Relaxed structures from a DFT study of N2H4 adsorbed on dried amorphous SiO2, with strained, exposed Si and 1.4 free OH per nm²

They can include metastable forms and reference structures, such as a clean host or a free molecule. Learned potentials proposed many of the starting structures, and made any amorphous part.

A slab (H12N2O58Si29), relaxed in r2SCAN+rVV10 with the first 34 atoms held:
101
Lattice="12.0481 0 0 -0.1842 12.0409 0 0 0 27" pbc="T T F"
H 6.495 8.504 5
H 1.397 2.37 5.221
H 5.891 4.253 5.189
H 11.44 11.547 5.236
O 0.269 11.591 5.618
O 0.771 2.226 5.933
O 8.161 3.645 6.092
H 10.633 4.226 6.212
Si 6.606 3.958 6.436
Si 6.571 8.685 6.449
Si 0.771 0.764 6.654
O 7.192 10.182 6.744
H 2.94 4.14 6.884
Si 9.444 3.98 7.027
O 5.941 2.668 7.147
O 7.549 7.546 7.092
O 5.076 8.57 7.086
O 2.237 0.405 7.21
O 6.488 5.182 7.481
O 9.145 0.083 7.704
O 11.695 0.874 7.784
O 9.067 5.368 7.81
O 3.884 10.753 7.875
O 9.703 2.679 7.951
Si 7.654 6.183 7.968
Si 7.948 10.878 8
Si 3.326 0.06 8.346
Si 10.2 1.178 8.301
Si 4.285 9.267 8.312
O 8.806 9.659 8.647
O 2.967 8.441 8.835
O 6.863 11.426 9.101
O 5.329 9.28 9.562
O 2.308 11.819 9.685
Si 3.001 4.276 8.364
O 3.069 5.87 8.537
Si 5.36 2.491 8.629
O 4.485 1.139 8.656
O 4.366 3.691 9.019
O 1.775 3.603 9.214
O 6.686 2.585 9.541
O 7.375 6.42 9.543
Si 2.868 7.038 9.605
O 10.404 1.047 9.882
Si 9.164 9.513 10.246
O 1.416 6.796 10.292
O 10.646 10.059 10.56
O 9.19 3.195 10.713
O 4.105 7.118 10.664
Si 7.113 11.61 10.691
Si 7.708 2.533 10.769
Si 1.371 3.279 10.764
O 9.023 7.992 10.77
O 11.819 3.09 10.863
O 8.071 0.961 10.992
Si 10.476 2.206 11.012
Si 7.734 7.032 10.995
Si 5.047 8.425 10.952
O 8.071 10.379 11.081
Si 2.039 0.265 11.168
O 2.102 1.904 11.26
O 6.456 7.895 11.523
O 0.334 11.851 11.472
O 1.769 4.593 11.679
O 5.841 11.784 11.685
Si 1.201 6.131 11.758
Si 11.348 10.667 11.897
O 6.949 3.13 12.04
O 4.29 9.357 12.024
O 8.047 5.907 12.11
O 11.729 6.092 12.333
O 2.833 11.619 12.271
O 10.414 1.465 12.428
O 0.257 9.472 12.473
O 1.953 7.226 12.729
O 10.192 11.146 12.935
Si 3.61 10.415 13.04
Si 6.284 0.031 13.308
Si 9.398 0.49 13.364
Si 1.199 8.534 13.391
O 7.707 11.699 13.52
Si 7.327 2.762 13.576
Si 8.21 5.737 13.726
O 6.147 1.591 13.861
O 8.674 1.974 13.91
Si 11.372 6.315 13.924
O 2.456 9.524 13.872
O 4.85 11.134 13.897
O 9.776 6.065 14.094
O 7.588 4.273 14.198
H 6.463 6.96 14.382
O 0.07 7.753 14.353
O 7.407 6.89 14.535
H 11.846 1.36 14.6
O -0.017 5.147 14.853
N 10.176 0.41 15.09
H 10.683 2.318 15.146
H 0.861 5.319 15.198
H 10.442 11.553 15.249
N 11.173 1.449 15.361
H 9.458 0.521 15.802

A slab (H12N2O58Si29), relaxed in r2SCAN+rVV10 with the first 34 atoms held:
101
Lattice="12.0481 0 0 -0.1842 12.0409 0 0 0 27" pbc="T T F"
H 6.495 8.504 5
H 1.397 2.37 5.221
H 5.891 4.253 5.189
H 11.44 11.547 5.236
O 0.269 11.591 5.618
O 0.771 2.226 5.933
O 8.161 3.645 6.092
H 10.633 4.226 6.212
Si 6.606 3.958 6.436
Si 6.571 8.685 6.449
Si 0.771 0.764 6.654
O 7.192 10.182 6.744
H 2.94 4.14 6.884
Si 9.444 3.98 7.027
O 5.941 2.668 7.147
O 7.549 7.546 7.092
O 5.076 8.57 7.086
O 2.237 0.405 7.21
O 6.488 5.182 7.481
O 9.145 0.083 7.704
O 11.695 0.874 7.784
O 9.067 5.368 7.81
O 3.884 10.753 7.875
O 9.703 2.679 7.951
Si 7.654 6.183 7.968
Si 7.948 10.878 8
Si 3.326 0.06 8.346
Si 10.2 1.178 8.301
Si 4.285 9.267 8.312
O 8.806 9.659 8.647
O 2.967 8.441 8.835
O 6.863 11.426 9.101
O 5.329 9.28 9.562
O 2.308 11.819 9.685
Si 3.002 4.276 8.365
O 3.072 5.871 8.537
Si 5.361 2.49 8.63
O 4.486 1.139 8.656
O 4.366 3.691 9.019
O 1.776 3.605 9.216
O 6.686 2.583 9.545
O 7.372 6.421 9.542
Si 2.872 7.037 9.607
O 10.4 1.044 9.881
Si 9.167 9.514 10.243
O 1.421 6.794 10.294
O 10.648 10.061 10.556
O 9.19 3.191 10.717
O 4.113 7.117 10.662
Si 7.113 11.608 10.691
Si 7.707 2.533 10.774
Si 1.37 3.278 10.765
O 9.026 7.993 10.769
O 11.818 3.085 10.861
O 8.069 0.96 10.999
Si 10.475 2.201 11.013
Si 7.734 7.035 10.989
Si 5.049 8.426 10.954
O 8.075 10.38 11.081
Si 2.041 0.266 11.169
O 2.103 1.904 11.26
O 6.469 7.915 11.521
O 0.335 11.851 11.474
O 1.762 4.592 11.682
O 5.843 11.778 11.687
Si 1.198 6.131 11.759
Si 11.35 10.665 11.895
O 6.951 3.133 12.045
O 4.287 9.358 12.021
O 8.047 5.918 12.109
O 11.723 6.095 12.329
O 2.835 11.62 12.272
O 10.418 1.455 12.427
O 0.257 9.469 12.468
O 1.948 7.224 12.732
O 10.19 11.135 12.935
Si 3.608 10.412 13.041
Si 6.284 0.027 13.31
Si 9.399 0.481 13.364
Si 1.197 8.533 13.391
O 7.706 11.684 13.528
Si 7.33 2.758 13.58
Si 8.18 5.732 13.726
O 6.15 1.586 13.862
O 8.674 1.961 13.906
Si 11.353 6.325 13.916
O 2.45 9.526 13.872
O 4.852 11.128 13.899
O 9.749 6.111 14.08
O 7.614 4.259 14.208
H 7.285 7.693 14.311
O 0.059 7.758 14.349
O 7.226 6.762 14.536
H 11.842 1.381 14.593
O -0.06 5.15 14.853
N 10.186 0.411 15.088
H 10.668 2.325 15.142
H 0.825 5.299 15.19
H 10.466 11.56 15.246
N 11.17 1.462 15.355
H 9.47 0.512 15.804

A slab (H12N2O58Si29), relaxed in r2SCAN+rVV10 with the first 34 atoms held:
101
Lattice="12.0481 0 0 -0.1842 12.0409 0 0 0 27" pbc="T T F"
H 6.495 8.504 5
H 1.397 2.37 5.221
H 5.891 4.253 5.189
H 11.44 11.547 5.236
O 0.269 11.591 5.618
O 0.771 2.226 5.933
O 8.161 3.645 6.092
H 10.633 4.226 6.212
Si 6.606 3.958 6.436
Si 6.571 8.685 6.449
Si 0.771 0.764 6.654
O 7.192 10.182 6.744
H 2.94 4.14 6.884
Si 9.444 3.98 7.027
O 5.941 2.668 7.147
O 7.549 7.546 7.092
O 5.076 8.57 7.086
O 2.237 0.405 7.21
O 6.488 5.182 7.481
O 9.145 0.083 7.704
O 11.695 0.874 7.784
O 9.067 5.368 7.81
O 3.884 10.753 7.875
O 9.703 2.679 7.951
Si 7.654 6.183 7.968
Si 7.948 10.878 8
Si 3.326 0.06 8.346
Si 10.2 1.178 8.301
Si 4.285 9.267 8.312
O 8.806 9.659 8.647
O 2.967 8.441 8.835
O 6.863 11.426 9.101
O 5.329 9.28 9.562
O 2.308 11.819 9.685
Si 3 4.276 8.366
O 3.066 5.87 8.54
Si 5.361 2.491 8.63
O 4.486 1.139 8.656
O 4.366 3.691 9.019
O 1.774 3.606 9.216
O 6.687 2.582 9.543
O 7.378 6.42 9.544
Si 2.866 7.039 9.608
O 10.401 1.045 9.882
Si 9.164 9.512 10.244
O 1.416 6.801 10.299
O 10.647 10.06 10.546
O 9.192 3.188 10.718
O 4.105 7.118 10.665
Si 7.111 11.607 10.691
Si 7.71 2.53 10.771
Si 1.37 3.28 10.767
O 9.024 7.992 10.773
O 11.82 3.083 10.866
O 8.069 0.957 11
Si 10.478 2.198 11.02
Si 7.735 7.031 10.997
Si 5.047 8.425 10.952
O 8.07 10.377 11.08
Si 2.04 0.271 11.165
O 2.11 1.909 11.257
O 6.457 7.896 11.523
O 0.331 11.861 11.458
O 1.766 4.596 11.68
O 5.836 11.78 11.681
Si 1.198 6.134 11.763
Si 11.351 10.673 11.878
O 6.952 3.128 12.042
O 4.288 9.357 12.023
O 8.048 5.908 12.114
O 11.727 6.097 12.339
O 2.829 11.62 12.268
O 10.414 1.451 12.433
O 0.266 9.483 12.456
O 1.947 7.228 12.739
O 10.188 11.133 12.918
Si 3.607 10.416 13.037
Si 6.277 0.028 13.304
Si 9.392 0.477 13.361
Si 1.196 8.545 13.386
O 7.697 11.681 13.521
Si 7.334 2.755 13.577
Si 8.214 5.733 13.73
O 6.148 1.587 13.859
O 8.675 1.956 13.912
Si 11.37 6.332 13.929
O 2.453 9.529 13.872
O 4.845 11.134 13.896
O 9.775 6.079 14.099
O 7.597 4.266 14.199
O 0.049 7.788 14.342
H 6.451 6.907 14.425
O 7.402 6.88 14.543
O 0.002 5.196 14.877
H 10.301 10.397 15.004
N 10.084 0.279 15.116
H 11.056 0.582 15.142
H 0.88 5.391 15.209
H 9.583 0.909 15.739
H 8.881 10.72 15.662
N 9.863 10.987 15.712

A slab (H12N2O58Si29), relaxed in r2SCAN+rVV10 with the first 34 atoms held:
101
Lattice="12.0481 0 0 -0.1842 12.0409 0 0 0 27" pbc="T T F"
H 6.495 8.504 5
H 1.397 2.37 5.221
H 5.891 4.253 5.189
H 11.44 11.547 5.236
O 0.269 11.591 5.618
O 0.771 2.226 5.933
O 8.161 3.645 6.092
H 10.633 4.226 6.212
Si 6.606 3.958 6.436
Si 6.571 8.685 6.449
Si 0.771 0.764 6.654
O 7.192 10.182 6.744
H 2.94 4.14 6.884
Si 9.444 3.98 7.027
O 5.941 2.668 7.147
O 7.549 7.546 7.092
O 5.076 8.57 7.086
O 2.237 0.405 7.21
O 6.488 5.182 7.481
O 9.145 0.083 7.704
O 11.695 0.874 7.784
O 9.067 5.368 7.81
O 3.884 10.753 7.875
O 9.703 2.679 7.951
Si 7.654 6.183 7.968
Si 7.948 10.878 8
Si 3.326 0.06 8.346
Si 10.2 1.178 8.301
Si 4.285 9.267 8.312
O 8.806 9.659 8.647
O 2.967 8.441 8.835
O 6.863 11.426 9.101
O 5.329 9.28 9.562
O 2.308 11.819 9.685
Si 2.982 4.294 8.356
O 3.071 5.886 8.53
Si 5.344 2.504 8.634
O 4.482 1.144 8.651
O 4.337 3.697 9.011
O 1.748 3.645 9.212
O 7.393 6.404 9.55
O 6.597 2.643 9.642
Si 2.86 7.043 9.607
O 10.469 1.08 9.869
O 1.403 6.798 10.28
Si 9.109 9.524 10.278
O 9.171 3.244 10.541
O 4.09 7.122 10.678
O 10.524 10.167 10.725
Si 7.07 11.621 10.684
Si 7.736 2.515 10.758
Si 1.369 3.32 10.767
O 9.02 7.992 10.781
O 8.119 0.936 10.857
Si 10.457 2.298 10.925
O 11.812 3.163 10.883
Si 7.75 7 11.015
Si 5.058 8.421 10.954
O 7.95 10.332 11.081
Si 2.029 0.29 11.163
O 2.097 1.934 11.233
O 6.452 7.849 11.515
O 0.311 11.916 11.495
O 5.789 11.922 11.641
O 1.788 4.629 11.687
Si 1.192 6.168 11.763
O 4.314 9.379 12.014
Si 11.332 10.764 12.009
O 8.07 5.864 12.121
O 7.203 2.974 12.182
O 10.22 1.595 12.339
O 11.733 6.125 12.348
O 2.82 11.629 12.254
H 5.495 5.097 12.451
O 0.23 9.561 12.552
O 1.946 7.298 12.693
H 4.021 4.529 12.835
Si 3.615 10.434 13.025
O 10.255 11.333 13.139
Si 9.323 0.525 13.226
N 4.896 4.86 13.235
Si 6.261 0.079 13.278
O 7.693 11.711 13.306
Si 1.196 8.584 13.417
H 3.994 6.676 13.531
Si 7.516 2.664 13.751
Si 8.242 5.718 13.764
O 2.477 9.547 13.868
O 4.852 11.171 13.862
O 6.249 1.573 13.981
N 4.68 6.074 13.982
Si 11.387 6.363 13.95
O 9.787 6.163 14.111
O 8.804 1.747 14.233
O 7.883 4.17 14.268
H 6.299 6.616 14.357
O 0.091 7.788 14.362
O 7.279 6.744 14.518
O 0.101 5.26 14.867
H 4.293 5.8 14.878
H 11.692 4.433 15.029
